Relaxed structures from a DFT study of O on N's site next to interstitial O in Si3N4 (P63/m)

They can include metastable forms and reference structures, such as a clean host or a free molecule. Learned potentials proposed many of the starting structures, and made any amorphous part.

A periodic cell (N95O2Si72, net moment 1 μB), relaxed in HSE06:
169
Lattice="0 -13.1593 0 11.3963 -6.5797 0 -3.7988 6.5797 11.6104" pbc="T T T"
N 8.625 -15.355 0.723
Si 5.386 -14.688 0.727
Si 10.039 -14.351 0.719
N 5.159 -12.963 0.715
N 1.38 -11.199 0.725
N 8.911 -11.189 0.718
Si -0.201 -10.502 0.727
Si 7.354 -10.431 0.676
N 0.022 -8.79 0.724
N 4.826 -8.756 0.725
N 7.594 -8.74 0.72
Si 1.6 -8.09 0.729
Si 9.201 -8.101 0.73
Si 6.209 -7.709 0.724
N 1.394 -6.364 0.734
N 9.017 -6.378 0.729
N 5.182 -4.608 0.718
Si 3.598 -3.911 0.722
N 1.016 -2.162 0.721
N 3.794 -2.197 0.716
Si 2.424 -1.151 0.72
N 10.387 -17.572 2.177
Si 7.804 -15.834 2.177
N 6.184 -15.207 2.176
N 2.394 -13.367 2.175
N 10.039 -13.412 2.178
O 7.506 -12.925 2.176
Si 8.925 -12.117 2.177
Si 5.181 -12.036 2.176
Si 2.221 -11.645 2.175
N 3.812 -10.968 2.176
N 6.557 -10.92 2.177
Si 4.016 -9.255 2.177
N 10.036 -8.57 2.178
N 2.439 -8.538 2.177
N 6.178 -6.771 2.178
Si 1.403 -5.411 2.176
Si 8.983 -5.428 2.178
Si 6.011 -5.044 2.179
N 2.827 -4.434 2.177
N 7.607 -4.392 2.179
O 0.18 -4.314 2.176
Si 0.231 -2.669 2.176
N 8.626 -15.355 3.632
Si 5.386 -14.688 3.625
Si 10.039 -14.351 3.637
N 5.16 -12.963 3.638
N 1.38 -11.199 3.624
N 8.911 -11.19 3.637
Si -0.202 -10.502 3.628
N 0.022 -8.79 3.631
N 4.826 -8.755 3.63
N 7.594 -8.74 3.635
Si 1.599 -8.09 3.625
Si 9.2 -8.1 3.625
Si 6.209 -7.709 3.632
N 1.394 -6.364 3.618
N 9.017 -6.377 3.627
N 5.182 -4.608 3.64
Si 3.599 -3.912 3.631
N 1.016 -2.163 3.631
N 3.794 -2.198 3.635
Si 2.424 -1.151 3.63
Si 7.354 -10.431 3.678
Si -1.598 -5.064 5.043
N -0.009 -4.383 5.047
Si 5.153 -12.01 5.083
Si 2.202 -11.642 5.081
N 3.786 -10.96 5.084
N 6.535 -10.96 5.098
Si 4.011 -9.249 5.083
N 2.433 -8.532 5.077
N -1.404 -6.791 5.066
N 6.184 -6.778 5.089
Si 1.371 -5.422 5.073
Si 8.98 -5.43 5.08
Si 6.01 -5.055 5.092
N 2.779 -4.411 5.078
N 7.602 -4.39 5.089
Si 0.208 -2.671 5.077
Si 7.809 -2.676 5.081
N -1.378 -1.973 5.082
N 6.226 -1.969 5.079
N 2.388 -0.204 5.083
N -1.014 2.168 5.079
N 8.616 -15.333 6.532
N 5.201 -12.956 6.534
N 1.369 -11.188 6.531
N 8.965 -11.197 6.512
Si -0.215 -10.485 6.531
Si 7.38 -10.49 6.539
N -0.002 -8.771 6.527
N 7.594 -8.775 6.535
N 4.815 -8.748 6.535
Si 1.588 -8.095 6.528
Si 9.184 -8.1 6.533
Si -1.382 -7.729 6.526
Si 6.216 -7.73 6.538
N 1.397 -6.372 6.525
N 9.003 -6.377 6.533
N 5.171 -4.607 6.542
Si 3.585 -3.909 6.529
N 1.016 -2.175 6.529
N 3.796 -2.195 6.531
Si 5.388 -1.521 6.529
Si 2.418 -1.154 6.53
Si 5.174 -12.008 7.985
N 3.797 -10.965 7.983
N 6.576 -10.989 7.988
Si 4.008 -9.25 7.984
N 2.424 -8.544 7.98
N -1.413 -6.783 7.977
N 6.189 -6.782 7.989
Si 1.372 -5.427 7.977
Si -1.597 -5.059 7.968
Si 6.002 -5.058 7.998
N -0.005 -4.385 7.971
N 2.777 -4.411 7.977
N 7.593 -4.385 7.993
Si 0.208 -2.671 7.98
Si 7.807 -2.672 7.983
N -1.376 -1.967 7.984
N 6.223 -1.969 7.982
N 2.389 -0.203 7.98
Si -2.425 1.153 7.984
Si 2.206 1.522 7.98
N -1.023 2.173 7.981
Si 7.385 -10.486 9.435
N -0.003 -8.773 9.43
N 4.817 -8.752 9.435
N 7.596 -8.771 9.439
Si 1.588 -8.099 9.433
Si -1.382 -7.732 9.429
Si 6.216 -7.729 9.44
N 1.399 -6.375 9.429
N -2.429 -4.608 9.425
Si 3.581 -3.912 9.426
N 1.015 -2.17 9.429
N 3.795 -2.196 9.431
Si -2.211 -1.515 9.436
Si 5.386 -1.522 9.433
Si 2.418 -1.152 9.43
N -2.399 0.208 9.438
N 5.204 0.201 9.435
N 1.371 1.974 9.43
Si -0.216 2.672 9.433
N -2.783 4.405 9.434
N 5.166 -4.618 9.454
Si 5.181 -12.01 10.887
N 3.803 -10.97 10.88
N 6.584 -10.992 10.887
Si 4.01 -9.255 10.885
N 2.427 -8.548 10.884
N -1.412 -6.783 10.877
N 6.194 -6.791 10.9
Si 1.354 -5.43 10.881
Si -1.596 -5.062 10.877
Si 6 -5.064 10.922
N -0.013 -4.38 10.878
N 2.737 -4.381 10.867
N 7.589 -4.383 10.917
Si 0.212 -2.67 10.881
Si 7.807 -2.671 10.886
N -1.366 -1.953 10.887
N 6.22 -1.974 10.884
N 2.384 -0.199 10.878
Si -2.427 1.158 10.89
Si 2.211 1.524 10.878
N -1.02 2.17 10.885

A periodic cell (N95O2Si72, charge -1), relaxed in HSE06:
169
Lattice="0 -13.1593 0 11.3963 -6.5797 0 -3.7988 6.5797 11.6104" pbc="T T T"
N 8.623 -15.324 0.705
Si 5.397 -14.688 0.723
Si 10.026 -14.317 0.704
N 5.219 -12.961 0.724
N 1.378 -11.216 0.732
N 8.955 -11.193 0.724
Si -0.203 -10.505 0.726
Si 7.372 -10.476 0.738
N -0.004 -8.792 0.707
N 4.802 -8.767 0.743
Si 1.579 -8.11 0.72
Si 9.176 -8.105 0.732
N 1.376 -6.392 0.714
N 9.004 -6.382 0.722
N 5.194 -4.531 0.713
Si 3.577 -3.895 0.731
N 1.014 -2.173 0.725
N 3.801 -2.185 0.706
Si 2.421 -1.16 0.731
N 7.577 -8.757 0.776
Si 6.185 -7.712 0.793
Si 6.077 -4.965 2.147
N 2.738 -4.409 2.136
N 7.674 -4.366 2.139
N 10.408 -17.595 2.181
Si 7.834 -15.807 2.169
N 6.246 -15.125 2.163
N 2.405 -13.405 2.195
N 9.992 -13.379 2.157
Si 5.184 -12.042 2.193
Si 2.211 -11.688 2.186
Si 9.799 -11.659 2.17
N 3.798 -11.004 2.182
N 6.572 -10.985 2.192
Si 3.977 -9.294 2.177
N 2.399 -8.572 2.168
N 10.024 -8.55 2.173
N 6.079 -6.701 2.181
Si 1.35 -5.439 2.169
Si 9.005 -5.445 2.179
N -0.02 -4.387 2.16
Si 0.212 -2.679 2.18
N 8.633 -15.319 3.626
Si 5.348 -14.789 3.628
Si 10.042 -14.311 3.624
N 5.201 -13.016 3.629
N 8.963 -11.262 3.628
N 1.383 -11.22 3.63
Si -0.188 -10.501 3.627
Si 7.405 -10.51 3.629
O 7.754 -8.91 3.63
N 0.007 -8.79 3.625
N 4.752 -8.762 3.626
Si 1.59 -8.083 3.627
Si 9.194 -8.125 3.629
Si 5.167 -7.084 3.627
N 1.252 -6.378 3.629
N 8.998 -6.405 3.627
O 3.828 -6.209 3.629
N 5.402 -4.374 3.627
Si 3.649 -4.296 3.629
N 3.791 -2.341 3.63
N 0.999 -2.181 3.632
Si 2.469 -1.255 3.634
Si 5.184 -12.042 5.064
Si 2.211 -11.689 5.074
N 3.799 -11.004 5.073
N 6.573 -10.985 5.066
Si 3.977 -9.294 5.075
N 2.399 -8.572 5.086
N -1.405 -6.799 5.091
N 6.08 -6.701 5.072
Si 1.35 -5.439 5.088
Si 9.005 -5.445 5.076
Si -1.597 -5.079 5.085
Si 6.077 -4.965 5.108
N -0.02 -4.387 5.101
N 2.737 -4.408 5.121
N 7.674 -4.366 5.115
Si 0.213 -2.679 5.084
Si 7.833 -2.648 5.084
N -1.372 -1.97 5.087
N 6.246 -1.966 5.094
N 2.405 -0.247 5.073
N -0.988 2.144 5.074
N 8.622 -15.324 6.548
N 5.22 -12.961 6.534
N 1.379 -11.218 6.527
N 8.955 -11.192 6.532
Si -0.202 -10.506 6.528
Si 7.372 -10.476 6.519
N -0.004 -8.792 6.54
N 4.805 -8.769 6.508
N 7.577 -8.757 6.483
Si 1.58 -8.109 6.533
Si 9.176 -8.105 6.527
Si -1.37 -7.738 6.542
Si 6.186 -7.712 6.46
N 1.376 -6.391 6.543
N 9.003 -6.383 6.532
N 5.192 -4.531 6.541
Si 3.576 -3.893 6.527
N 1.013 -2.172 6.542
Si 5.397 -1.529 6.534
Si 2.421 -1.16 6.54
N 3.801 -2.185 6.556
N 6.172 -6.782 7.947
Si 5.178 -12.009 7.977
N 3.799 -10.97 7.976
N 6.574 -10.979 7.978
Si 4.01 -9.254 7.969
N 2.425 -8.553 7.981
N -1.406 -6.783 7.99
Si 1.375 -5.43 7.984
Si -1.597 -5.059 7.983
Si 5.999 -5.053 7.978
N -0.005 -4.387 7.99
N 2.779 -4.409 7.987
N 7.597 -4.388 7.993
Si 0.207 -2.673 7.987
Si 7.809 -2.673 7.989
N -1.385 -1.979 7.98
N 6.229 -1.965 7.995
N 2.391 -0.21 7.997
Si -2.424 1.149 7.98
Si 2.211 1.511 7.983
N -1.016 2.161 7.979
Si 7.381 -10.486 9.43
N 0 -8.777 9.429
N 4.819 -8.754 9.418
N 7.592 -8.772 9.416
Si 1.591 -8.1 9.432
Si -1.378 -7.735 9.439
Si 6.214 -7.726 9.403
N 1.408 -6.376 9.438
N -2.431 -4.612 9.437
N 5.165 -4.612 9.434
Si 3.581 -3.906 9.438
N 1.011 -2.17 9.441
Si -2.213 -1.523 9.431
Si 5.386 -1.521 9.438
N -2.394 0.2 9.43
N 5.206 0.203 9.432
N 1.372 1.966 9.429
Si -0.213 2.667 9.432
N -2.781 4.405 9.441
N 3.794 -2.192 9.455
Si 2.414 -1.149 9.459
Si 5.174 -12.009 10.884
N 3.799 -10.967 10.871
N 6.581 -10.995 10.884
Si 4.013 -9.252 10.872
N 2.434 -8.543 10.874
N -1.408 -6.788 10.887
N 6.191 -6.784 10.864
Si 1.379 -5.428 10.891
Si -1.589 -5.067 10.886
Si 6 -5.06 10.883
N -0.001 -4.389 10.887
N 2.773 -4.396 10.892
N 7.593 -4.388 10.884
Si 0.209 -2.674 10.893
Si 7.804 -2.674 10.891
N -1.379 -1.977 10.881
N 6.214 -1.977 10.891
N 2.374 -0.203 10.916
Si -2.424 1.148 10.884
Si 2.203 1.526 10.887
N -1.018 2.164 10.881

A periodic cell (N95O2Si72, charge -3), relaxed in HSE06:
169
Lattice="0 -13.1593 0 11.3963 -6.5797 0 -3.7988 6.5797 11.6104" pbc="T T T"
N 8.605 -15.394 0.688
Si 5.402 -14.694 0.714
Si 9.959 -14.315 0.706
N 5.235 -12.967 0.702
N 1.338 -11.252 0.712
N 8.983 -11.15 0.712
Si -0.225 -10.494 0.74
Si 7.395 -10.49 0.723
N -0.051 -8.776 0.709
N 4.805 -8.763 0.718
N 7.59 -8.773 0.727
Si 1.563 -8.108 0.726
Si 9.196 -8.119 0.735
Si 6.203 -7.74 0.735
N 8.983 -6.395 0.72
N 5.166 -4.609 0.733
N 1.018 -2.187 0.739
N 3.813 -2.194 0.713
Si 2.423 -1.172 0.73
N 1.465 -6.402 0.789
Si 3.563 -3.912 0.77
N 9.728 -13.379 2.103
Si 3.969 -9.297 2.15
N 2.311 -8.886 2.068
N 10.38 -17.639 2.175
Si 7.851 -15.823 2.194
N 6.251 -15.121 2.169
N 2.413 -13.378 2.168
Si 5.204 -12.028 2.163
Si 9.825 -11.659 2.171
Si 2.212 -11.646 2.168
N 3.824 -11.019 2.164
N 6.592 -10.994 2.169
N 10.035 -8.561 2.185
N 6.18 -6.783 2.177
Si 8.955 -5.441 2.176
Si 5.999 -5.053 2.186
N 0.017 -4.453 2.227
N 7.594 -4.388 2.171
N 2.771 -4.31 2.217
Si 0.23 -2.765 2.202
Si 1.521 -5.591 2.622
O 0.449 -6.877 3.209
O 2.708 -6.744 3.189
Si 1.652 -8.061 3.5
N 8.694 -15.344 3.618
Si 5.424 -14.668 3.626
N 5.249 -12.947 3.627
N 1.364 -11.316 3.633
N 8.972 -11.171 3.633
Si -0.209 -10.591 3.648
Si 7.395 -10.488 3.624
N 4.803 -8.791 3.6
N 7.577 -8.768 3.625
Si 9.174 -8.1 3.62
Si -1.136 -7.693 3.558
Si 6.18 -7.74 3.619
N 8.968 -6.381 3.632
N 5.198 -4.573 3.641
Si 3.603 -3.869 3.642
N 3.836 -2.15 3.639
N 1.013 -2.15 3.647
Si 2.431 -1.151 3.631
N 0.039 -8.958 3.696
Si 1.41 -5.205 4.932
Si 7.867 -2.659 5.045
Si 5.182 -11.992 5.069
Si 2.211 -11.655 5.084
N 3.796 -10.969 5.077
N 6.577 -10.973 5.078
Si 3.971 -9.242 5.053
N 2.392 -8.589 5.054
N -1.419 -6.772 5.074
N 6.169 -6.779 5.072
Si 8.96 -5.447 5.101
Si -1.586 -5.05 5.085
Si 6.014 -5.044 5.082
N 7.607 -4.382 5.092
N 2.843 -4.244 5.146
Si 0.185 -2.607 5.102
N 6.266 -1.951 5.08
N -1.394 -1.9 5.089
N 2.428 -0.213 5.099
N -1.009 2.082 5.115
N -0.063 -4.278 5.211
N 1.43 -6.311 6.434
N 8.634 -15.343 6.533
N 5.229 -12.932 6.527
N 1.368 -11.204 6.538
N 8.944 -11.199 6.544
Si -0.212 -10.477 6.533
Si 7.376 -10.487 6.533
N -0.001 -8.76 6.544
N 4.805 -8.753 6.508
N 7.579 -8.771 6.532
Si 9.163 -8.088 6.542
Si 1.582 -8.042 6.458
Si -1.375 -7.718 6.503
Si 6.2 -7.73 6.518
N 5.203 -4.589 6.55
Si 5.432 -1.492 6.529
N 8.958 -6.376 6.57
Si 3.637 -3.853 6.573
N 1.015 -2.115 6.554
N 3.845 -2.144 6.595
Si 2.444 -1.14 6.551
N 2.415 -8.517 7.94
Si 1.389 -5.418 7.915
Si 5.168 -11.995 7.982
N 3.787 -10.957 7.977
N 6.565 -10.976 7.988
Si 3.987 -9.238 7.953
N -1.411 -6.782 7.979
N 6.171 -6.784 7.974
Si -1.591 -5.058 7.98
Si 6.02 -5.057 7.993
N 0 -4.378 8.002
N 2.79 -4.382 7.991
N 7.605 -4.384 8.006
Si 0.204 -2.665 7.983
Si 7.829 -2.673 7.982
N -1.387 -1.969 7.983
N 6.253 -1.95 7.988
N 2.405 -0.193 8.006
Si -2.416 1.153 8.023
Si 2.198 1.526 7.99
N -1.015 2.173 7.995
Si 7.378 -10.488 9.44
N 0.002 -8.772 9.428
N 4.802 -8.765 9.41
N 7.583 -8.773 9.423
Si 1.588 -8.09 9.4
Si -1.375 -7.735 9.426
Si 6.199 -7.737 9.422
N 1.415 -6.365 9.396
N -2.439 -4.623 9.433
N 5.18 -4.597 9.436
Si 3.591 -3.906 9.443
N 1.011 -2.168 9.438
Si -2.22 -1.513 9.44
Si 5.4 -1.521 9.436
Si 2.418 -1.155 9.446
N 5.203 0.202 9.427
N 1.363 1.968 9.442
N -2.772 4.399 9.441
N 3.804 -2.19 9.452
N -2.386 0.208 9.471
Si -0.224 2.674 9.457
Si 5.169 -12.019 10.887
N 3.784 -10.991 10.864
N 6.568 -10.999 10.884
Si 3.997 -9.278 10.863
N 2.423 -8.556 10.854
N -1.401 -6.799 10.881
N 6.146 -6.786 10.858
Si 1.377 -5.433 10.862
Si -1.604 -5.077 10.886
Si 6.017 -5.058 10.893
N -0.009 -4.399 10.884
N 2.777 -4.408 10.883
N 7.609 -4.404 10.898
Si 0.187 -2.679 10.882
Si 7.823 -2.695 10.901
N -1.401 -2.008 10.864
N 6.237 -1.971 10.885
N 2.375 -0.211 10.894
Si 2.19 1.512 10.896
N -1.021 2.182 10.906
Si -2.401 1.117 10.993

A periodic cell (N95O2Si72, net moment 1 μB), relaxed in DD-r2SCAN (24.8% exact exchange):
169
Lattice="0 -13.1054 0 11.3496 -6.5527 0 -3.7832 6.5527 11.5686" pbc="T T T"
N 8.588 -15.293 0.723
Si 5.362 -14.626 0.726
Si 9.998 -14.295 0.716
N 5.143 -12.907 0.716
N 1.375 -11.156 0.722
N 8.877 -11.143 0.716
Si -0.199 -10.461 0.724
Si 7.323 -10.391 0.68
N 0.022 -8.756 0.721
N 4.801 -8.72 0.722
N 7.561 -8.706 0.718
Si 1.591 -8.056 0.726
Si 9.16 -8.067 0.727
Si 6.181 -7.681 0.722
N 8.979 -6.351 0.726
N 1.388 -6.337 0.732
N 5.161 -4.592 0.716
Si 3.584 -3.896 0.72
N 1.008 -2.157 0.72
N 3.777 -2.189 0.715
Si 2.41 -1.149 0.718
N 10.345 -17.5 2.169
Si 7.769 -15.772 2.17
N 6.156 -15.146 2.169
N 10.007 -13.36 2.17
N 2.384 -13.316 2.168
O 7.513 -12.899 2.169
Si 8.913 -12.059 2.17
Si 5.155 -11.978 2.169
Si 2.209 -11.601 2.167
N 3.791 -10.922 2.168
N 6.531 -10.881 2.17
Si 3.996 -9.215 2.17
N 2.425 -8.502 2.17
N 9.99 -8.537 2.17
N 6.152 -6.747 2.171
Si 1.396 -5.39 2.169
Si 8.947 -5.406 2.17
Si 5.985 -5.027 2.172
N 2.813 -4.414 2.169
N 7.574 -4.376 2.171
O 0.177 -4.298 2.169
Si 0.224 -2.66 2.169
N 8.588 -15.293 3.617
Si 5.363 -14.626 3.611
Si 9.998 -14.295 3.624
N 5.144 -12.907 3.622
N 1.374 -11.156 3.612
N 8.877 -11.143 3.624
Si -0.199 -10.461 3.615
N 0.022 -8.756 3.619
N 4.801 -8.72 3.617
N 7.561 -8.706 3.622
Si 1.591 -8.056 3.613
Si 9.159 -8.067 3.612
Si 6.181 -7.681 3.619
N 8.979 -6.351 3.614
N 1.387 -6.338 3.606
N 5.161 -4.592 3.627
Si 3.585 -3.897 3.618
N 1.008 -2.157 3.618
N 3.777 -2.189 3.622
Si 2.41 -1.15 3.617
Si 7.323 -10.391 3.659
N -1.399 -6.766 5.048
Si -1.59 -5.046 5.026
N -0.009 -4.366 5.028
Si 5.135 -11.96 5.063
Si 2.194 -11.598 5.063
N 3.771 -10.917 5.065
N 6.512 -10.916 5.077
Si 3.991 -9.212 5.065
N 2.42 -8.498 5.06
N 6.158 -6.753 5.071
Si 1.367 -5.399 5.056
Si 8.943 -5.407 5.062
Si 5.985 -5.038 5.073
N 2.769 -4.392 5.06
N 7.57 -4.372 5.07
Si 0.204 -2.66 5.059
Si 7.774 -2.665 5.062
N -1.375 -1.965 5.064
N 6.198 -1.96 5.06
N 2.378 -0.207 5.064
N -1.009 2.159 5.061
N 8.578 -15.272 6.508
N 5.179 -12.902 6.509
N 8.93 -11.152 6.489
N 1.365 -11.144 6.508
Si -0.212 -10.444 6.508
Si 7.352 -10.448 6.514
N -0.003 -8.736 6.504
N 4.793 -8.715 6.512
N 7.562 -8.739 6.512
Si 1.58 -8.06 6.506
Si 9.144 -8.065 6.51
Si -1.379 -7.701 6.503
Si 6.188 -7.702 6.515
N 1.39 -6.344 6.502
N 8.965 -6.349 6.51
N 5.152 -4.59 6.518
Si 3.572 -3.894 6.506
N 1.009 -2.168 6.506
N 3.78 -2.186 6.507
Si 5.364 -1.513 6.505
Si 2.406 -1.152 6.507
N -1.407 -6.758 7.949
Si 1.368 -5.403 7.95
Si -1.59 -5.042 7.94
N -0.006 -4.368 7.943
N 2.767 -4.392 7.949
Si 5.154 -11.958 7.956
N 3.781 -10.921 7.954
N 6.551 -10.943 7.958
Si 3.989 -9.212 7.956
N 2.412 -8.509 7.952
N 6.163 -6.757 7.961
Si 5.978 -5.041 7.969
N 7.562 -4.368 7.964
Si 0.204 -2.66 7.952
Si 7.772 -2.661 7.954
N -1.373 -1.959 7.956
N 6.194 -1.961 7.953
N 2.379 -0.206 7.952
Si -2.414 1.15 7.956
Si 2.197 1.512 7.952
N -1.017 2.165 7.953
Si 7.356 -10.444 9.401
N -0.003 -8.738 9.396
N 4.794 -8.718 9.401
N 7.564 -8.736 9.405
Si 1.58 -8.064 9.4
Si -1.378 -7.704 9.395
Si 6.188 -7.7 9.406
N 1.393 -6.348 9.396
N -2.417 -4.592 9.391
N 5.147 -4.6 9.42
Si 3.569 -3.897 9.394
N 1.009 -2.164 9.396
N 3.779 -2.188 9.398
Si -2.203 -1.507 9.402
Si 5.362 -1.514 9.399
Si 2.405 -1.15 9.396
N -2.39 0.209 9.404
N 5.182 0.202 9.401
N 1.367 1.964 9.397
Si -0.212 2.66 9.399
N -2.774 4.385 9.4
Si 5.16 -11.96 10.847
N 3.786 -10.925 10.842
N 6.558 -10.947 10.847
Si 3.991 -9.217 10.847
N 2.415 -8.512 10.846
N -1.406 -6.759 10.839
Si 1.352 -5.407 10.843
Si -1.589 -5.045 10.838
N -0.013 -4.364 10.84
N 2.729 -4.364 10.83
Si 0.208 -2.659 10.843
Si 7.771 -2.66 10.847
N 6.191 -1.966 10.845
N -1.364 -1.945 10.848
N 2.374 -0.201 10.839
Si 2.202 1.515 10.84
N -1.015 2.162 10.846
N 6.168 -6.766 10.861
Si 5.977 -5.046 10.883
N 7.558 -4.366 10.878
Si -2.416 1.154 10.851

A periodic cell (N95O2Si72, charge -1), relaxed in DD-r2SCAN (24.8% exact exchange):
169
Lattice="0 -13.1054 0 11.3496 -6.5527 0 -3.7832 6.5527 11.5686" pbc="T T T"
N 8.582 -15.255 0.702
Si 5.37 -14.618 0.721
Si 9.979 -14.253 0.702
N 5.193 -12.898 0.722
N 1.369 -11.164 0.73
N 8.916 -11.141 0.721
Si -0.204 -10.455 0.724
Si 7.34 -10.426 0.736
N -0.009 -8.748 0.706
N 4.777 -8.725 0.741
Si 1.568 -8.067 0.719
Si 9.134 -8.061 0.73
N 1.367 -6.357 0.712
N 8.963 -6.346 0.72
N 5.17 -4.509 0.712
Si 3.561 -3.873 0.729
N 1.003 -2.159 0.723
N 3.781 -2.17 0.705
Si 2.405 -1.151 0.729
N 7.542 -8.714 0.774
Si 6.155 -7.677 0.791
Si 6.05 -4.94 2.14
N 2.726 -4.384 2.13
N 7.638 -4.34 2.132
N 10.363 -17.514 2.173
Si 7.794 -15.734 2.161
N 6.214 -15.055 2.155
N 2.39 -13.346 2.187
N 9.947 -13.318 2.15
Si 5.16 -11.983 2.185
Si 2.198 -11.636 2.178
Si 9.755 -11.606 2.164
N 3.778 -10.953 2.174
N 6.542 -10.931 2.183
Si 3.955 -9.25 2.17
N 2.383 -8.529 2.161
N 9.976 -8.506 2.166
N 6.052 -6.669 2.175
Si 1.342 -5.408 2.162
Si 8.964 -5.413 2.171
N -0.025 -4.362 2.153
Si 0.203 -2.661 2.173
N 8.59 -15.251 3.614
Si 5.321 -14.715 3.616
Si 9.994 -14.247 3.612
N 5.176 -12.951 3.616
N 1.374 -11.168 3.617
N 8.922 -11.206 3.615
Si -0.19 -10.451 3.615
Si 7.37 -10.458 3.616
O 7.717 -8.866 3.617
N 0.002 -8.747 3.613
N 4.729 -8.725 3.614
Si 9.149 -8.08 3.617
Si 1.578 -8.04 3.614
Si 5.145 -7.056 3.614
N 8.955 -6.368 3.615
N 1.244 -6.342 3.616
O 3.812 -6.185 3.616
N 5.375 -4.356 3.615
Si 3.631 -4.269 3.616
N 3.772 -2.321 3.618
N 0.988 -2.167 3.62
Si 2.452 -1.245 3.621
Si 5.16 -11.983 5.047
N 6.542 -10.931 5.049
Si 2.198 -11.637 5.056
N 3.778 -10.953 5.056
Si 3.955 -9.25 5.058
N 2.384 -8.528 5.067
N -1.404 -6.765 5.073
N 6.054 -6.67 5.054
Si 1.341 -5.407 5.07
Si 8.964 -5.413 5.058
Si -1.595 -5.052 5.066
Si 6.049 -4.941 5.089
N -0.025 -4.362 5.082
N 2.725 -4.383 5.102
N 7.638 -4.34 5.097
Si 0.204 -2.66 5.066
Si 7.794 -2.629 5.066
N -1.374 -1.953 5.068
N 6.213 -1.95 5.076
N 2.39 -0.241 5.056
N -0.987 2.144 5.056
Si 6.155 -7.677 6.436
N 8.581 -15.255 6.524
N 5.194 -12.898 6.511
N 1.371 -11.166 6.504
N 8.916 -11.14 6.509
Si -0.203 -10.456 6.505
Si 7.34 -10.427 6.496
N -0.008 -8.748 6.516
N 4.779 -8.727 6.485
N 7.542 -8.715 6.46
Si 1.569 -8.066 6.509
Si 9.133 -8.062 6.503
Si -1.371 -7.701 6.518
N 1.367 -6.355 6.52
N 8.962 -6.347 6.509
N 5.169 -4.509 6.517
Si 3.56 -3.872 6.503
N 1.002 -2.157 6.518
N 3.781 -2.17 6.533
Si 5.369 -1.513 6.511
Si 2.405 -1.151 6.517
Si 5.154 -11.95 7.949
N 3.779 -10.918 7.948
N 6.545 -10.925 7.949
Si 3.987 -9.209 7.94
N 6.143 -6.75 7.919
Si 5.971 -5.028 7.949
N 2.408 -8.51 7.952
N -1.404 -6.75 7.961
Si 1.367 -5.398 7.955
Si -1.593 -5.034 7.954
N -0.009 -4.362 7.962
N 2.765 -4.383 7.958
N 7.561 -4.363 7.964
Si 0.199 -2.654 7.959
Si 7.77 -2.655 7.961
N -1.385 -1.962 7.951
N 6.197 -1.95 7.966
N 2.377 -0.205 7.969
Si -2.416 1.154 7.952
Si 2.199 1.509 7.955
N -1.015 2.161 7.951
Si 7.349 -10.437 9.397
N -0.005 -8.734 9.395
N 4.793 -8.713 9.384
N 7.556 -8.729 9.383
Si 1.579 -8.058 9.398
Si -1.379 -7.698 9.405
Si 6.182 -7.69 9.369
N 1.397 -6.34 9.404
N -2.423 -4.588 9.403
N 5.142 -4.587 9.401
Si 3.565 -3.884 9.404
N 1.001 -2.155 9.408
N 3.774 -2.176 9.421
Si -2.209 -1.507 9.397
Si 5.358 -1.505 9.405
Si 2.398 -1.14 9.425
N -2.389 0.209 9.397
N 5.18 0.212 9.399
N 1.365 1.964 9.396
Si -0.213 2.662 9.399
N -2.776 4.393 9.408
Si 5.151 -11.95 10.845
N 3.78 -10.915 10.832
N 6.551 -10.941 10.845
Si 3.99 -9.206 10.833
N 2.417 -8.501 10.836
N -1.406 -6.755 10.849
N 6.162 -6.751 10.825
Si -1.586 -5.042 10.848
Si 5.972 -5.035 10.844
N -0.006 -4.364 10.849
N 7.557 -4.363 10.845
N -1.38 -1.96 10.842
Si -2.417 1.153 10.846
Si 2.191 1.524 10.849
N -1.016 2.164 10.843
Si 1.371 -5.397 10.852
N 2.759 -4.37 10.853
Si 0.201 -2.655 10.854
Si 7.765 -2.656 10.852
N 6.182 -1.961 10.852
N 2.361 -0.198 10.877
